Relaxed surfaces of Ru (P63/mmc)

Miller indices refer to the conventional cell with roughly a = 2.7 Å, c = 4.3 Å. A slab's termination, or an adsorbate's site, needn't be the most stable one. Unless it was free, the lattice is the bulk crystal's, which may come from another functional.

A (0001) slab (Ru8), relaxed in r2SCAN:
8
Lattice="2.7043 0 0 -1.3522 2.342 0 0 0 29.3319" pbc="T T F"
Ru 1.352 0.781 7.276
Ru 0 1.561 9.322
Ru 1.352 0.781 11.463
Ru 0 1.561 13.601
Ru 1.352 0.781 15.731
Ru 0 1.561 17.869
Ru 1.352 0.781 20.01
Ru 0 1.561 22.056

A (10-10) slab (Ru14), relaxed in r2SCAN:
14
Lattice="2.7043 0 0 0 4.2605 0 0 0 29.2528" pbc="T T F"
Ru 1.352 3.195 7.317
Ru 0 1.065 7.995
Ru 0 3.195 9.537
Ru 1.352 1.065 10.314
Ru 1.352 3.195 11.901
Ru 0 1.065 12.683
Ru 0 3.195 14.237
Ru 1.352 1.065 15.016
Ru 1.352 3.195 16.57
Ru 0 1.065 17.352
Ru 0 3.195 18.939
Ru 1.352 1.065 19.715
Ru 1.352 3.195 21.258
Ru 0 1.065 21.936

A (10-11) slab (Ru16), relaxed in r2SCAN:
16
Lattice="2.7043 0 0 1.3522 4.8618 0 0 0 29.1287" pbc="T T F"
Ru 2.703 2.055 7.314
Ru 1.352 4.262 7.595
Ru 1.352 0.936 9.25
Ru 2.704 3.172 9.573
Ru 1.352 4.65 11.325
Ru 1.352 2.032 11.663
Ru 2.705 3.525 13.367
Ru 2.704 0.91 13.706
Ru 1.352 2.393 15.423
Ru 2.704 4.64 15.761
Ru 2.705 1.271 17.465
Ru 1.353 3.515 17.804
Ru 1.352 0.132 19.555
Ru 2.705 2.368 19.879
Ru 1.353 3.903 21.534
Ru 1.353 1.248 21.815

A (10-12) slab (Ru20), relaxed in r2SCAN:
20
Lattice="2.7043 0 0 0 6.3319 0 0 0 29.6535" pbc="T T F"
Ru 0 0.983 7.357
Ru 1.352 2.969 8.311
Ru 1.352 5.614 8.78
Ru 0 1.27 9.819
Ru 0 3.863 10.373
Ru 1.352 5.859 11.404
Ru 1.352 2.13 11.948
Ru 0 4.145 13
Ru 0 0.397 13.508
Ru 1.352 2.408 14.564
Ru 1.352 4.996 15.09
Ru 0 0.675 16.145
Ru 0 3.258 16.654
Ru 1.352 5.274 17.705
Ru 1.352 1.545 18.25
Ru 0 3.54 19.28
Ru 0 6.134 19.834
Ru 1.352 1.79 20.873
Ru 1.352 4.434 21.342
Ru 0 0.088 22.296

A (0001) slab (Ru4), relaxed in RPBE:
4
Lattice="2.735 0 0 -1.3675 2.3686 0 0 0 20.8867" pbc="T T F"
Ru 1.368 0.79 7.28
Ru 0 1.579 9.357
Ru 1.368 0.79 11.53
Ru 0 1.579 13.607

A (0001) slab with H added as an adsorbate (HRu28), relaxed in RPBE with the first 14 atoms held:
29
Lattice="-1.3675 7.1058 0 -6.8375 2.3686 0 0 0 20.8867" pbc="T T F"
Ru -1.368 0.79 6.03
Ru -5.47 3.158 6.03
Ru -2.735 3.158 6.03
Ru -6.838 5.527 6.03
Ru -4.103 5.527 6.03
Ru -1.368 5.527 6.03
Ru -5.47 7.895 6.03
Ru -2.735 1.579 8.107
Ru -6.838 3.948 8.107
Ru -4.103 3.948 8.107
Ru -1.368 3.948 8.107
Ru -5.47 6.316 8.107
Ru -2.735 6.316 8.107
Ru -6.838 8.685 8.107
Ru -1.369 0.791 10.277
Ru -5.468 3.159 10.277
Ru -2.735 3.158 10.267
Ru -6.835 5.534 10.264
Ru -4.11 5.526 10.264
Ru -1.368 5.525 10.277
Ru -5.465 7.889 10.264
Ru -2.746 1.589 12.349
Ru -1.371 3.933 12.349
Ru -4.088 3.952 12.349
Ru -6.836 3.959 12.369
Ru -5.47 6.316 12.351
Ru -2.746 6.312 12.369
Ru -6.828 8.677 12.369
H 0 0 13.425

A (0001) slab with H added as an adsorbate (HRu28), relaxed in RPBE with the first 14 atoms held:
29
Lattice="-1.3675 7.1058 0 -6.8375 2.3686 0 0 0 20.8867" pbc="T T F"
Ru -1.368 0.79 6.03
Ru -5.47 3.158 6.03
Ru -2.735 3.158 6.03
Ru -6.838 5.527 6.03
Ru -4.103 5.527 6.03
Ru -1.368 5.527 6.03
Ru -5.47 7.895 6.03
Ru -2.735 1.579 8.107
Ru -6.838 3.948 8.107
Ru -4.103 3.948 8.107
Ru -1.368 3.948 8.107
Ru -5.47 6.316 8.107
Ru -2.735 6.316 8.107
Ru -6.838 8.685 8.107
Ru -1.368 0.789 10.264
Ru -5.469 3.158 10.264
Ru -2.734 3.158 10.27
Ru -6.838 5.527 10.264
Ru -4.103 5.526 10.27
Ru -1.368 5.527 10.27
Ru -5.47 7.895 10.271
Ru -6.838 3.948 12.342
Ru -1.38 3.938 12.347
Ru -4.105 3.963 12.347
Ru -2.72 6.311 12.347
Ru -2.714 1.584 12.377
Ru -5.476 6.296 12.377
Ru -6.852 8.7 12.377
H -5.47 7.895 13.413

A (0001) slab with H added as an adsorbate (HRu28), relaxed in RPBE with the first 14 atoms held:
29
Lattice="-1.3675 7.1058 0 -6.8375 2.3686 0 0 0 20.8867" pbc="T T F"
Ru -1.368 0.79 6.03
Ru -5.47 3.158 6.03
Ru -2.735 3.158 6.03
Ru -6.838 5.527 6.03
Ru -4.103 5.527 6.03
Ru -1.368 5.527 6.03
Ru -5.47 7.895 6.03
Ru -2.735 1.579 8.107
Ru -6.838 3.948 8.107
Ru -4.103 3.948 8.107
Ru -1.368 3.948 8.107
Ru -5.47 6.316 8.107
Ru -2.735 6.316 8.107
Ru -6.838 8.685 8.107
Ru -1.37 0.788 10.257
Ru -5.468 3.157 10.257
Ru -2.733 3.158 10.277
Ru -6.838 5.529 10.257
Ru -4.104 5.525 10.277
Ru -1.368 5.528 10.277
Ru -5.47 7.895 10.293
Ru -4.082 3.944 12.35
Ru -1.374 3.967 12.35
Ru -2.749 6.3 12.35
Ru -2.747 1.572 12.35
Ru -6.838 3.948 12.369
Ru -5.47 6.33 12.35
Ru -6.825 8.678 12.35
H -6.838 3.948 14.012

A (0001) slab with S added as an adsorbate (Ru28S), relaxed in RPBE with the first 14 atoms held:
29
Lattice="-1.3675 7.1058 0 -6.8375 2.3686 0 0 0 20.8867" pbc="T T F"
Ru -1.368 0.79 6.03
Ru -5.47 3.158 6.03
Ru -2.735 3.158 6.03
Ru -6.838 5.527 6.03
Ru -4.103 5.527 6.03
Ru -1.368 5.527 6.03
Ru -5.47 7.895 6.03
Ru -2.735 1.579 8.107
Ru -6.838 3.948 8.107
Ru -4.103 3.948 8.107
Ru -1.368 3.948 8.107
Ru -5.47 6.316 8.107
Ru -2.735 6.316 8.107
Ru -6.838 8.685 8.107
Ru -5.47 7.895 10.244
Ru -1.373 0.789 10.275
Ru -2.74 3.146 10.281
Ru -5.466 3.153 10.275
Ru -6.835 5.532 10.275
Ru -4.11 5.537 10.281
Ru -1.355 5.528 10.281
Ru -1.417 3.922 12.342
Ru -4.099 4.003 12.342
Ru -2.688 6.286 12.342
Ru -2.648 1.617 12.42
Ru -6.837 3.948 12.354
Ru -5.48 6.222 12.42
Ru -6.914 8.741 12.42
S -5.47 7.895 14.022

A (0001) slab with S added as an adsorbate (Ru28S), relaxed in RPBE with the first 14 atoms held:
29
Lattice="-1.3675 7.1058 0 -6.8375 2.3686 0 0 0 20.8867" pbc="T T F"
Ru -1.368 0.79 6.03
Ru -5.47 3.158 6.03
Ru -2.735 3.158 6.03
Ru -6.838 5.527 6.03
Ru -4.103 5.527 6.03
Ru -1.368 5.527 6.03
Ru -5.47 7.895 6.03
Ru -2.735 1.579 8.107
Ru -6.838 3.948 8.107
Ru -4.103 3.948 8.107
Ru -1.368 3.948 8.107
Ru -5.47 6.316 8.107
Ru -2.735 6.316 8.107
Ru -6.838 8.685 8.107
Ru -1.364 0.788 10.274
Ru -5.473 3.155 10.274
Ru -2.735 3.158 10.284
Ru -6.837 5.545 10.252
Ru -4.118 5.518 10.252
Ru -1.368 5.531 10.274
Ru -5.455 7.886 10.252
Ru -2.767 1.598 12.347
Ru -1.368 3.91 12.347
Ru -4.07 3.966 12.347
Ru -5.47 6.316 12.334
Ru -6.842 3.938 12.404
Ru -2.724 6.317 12.404
Ru -6.844 8.694 12.404
S 0 0 14.145
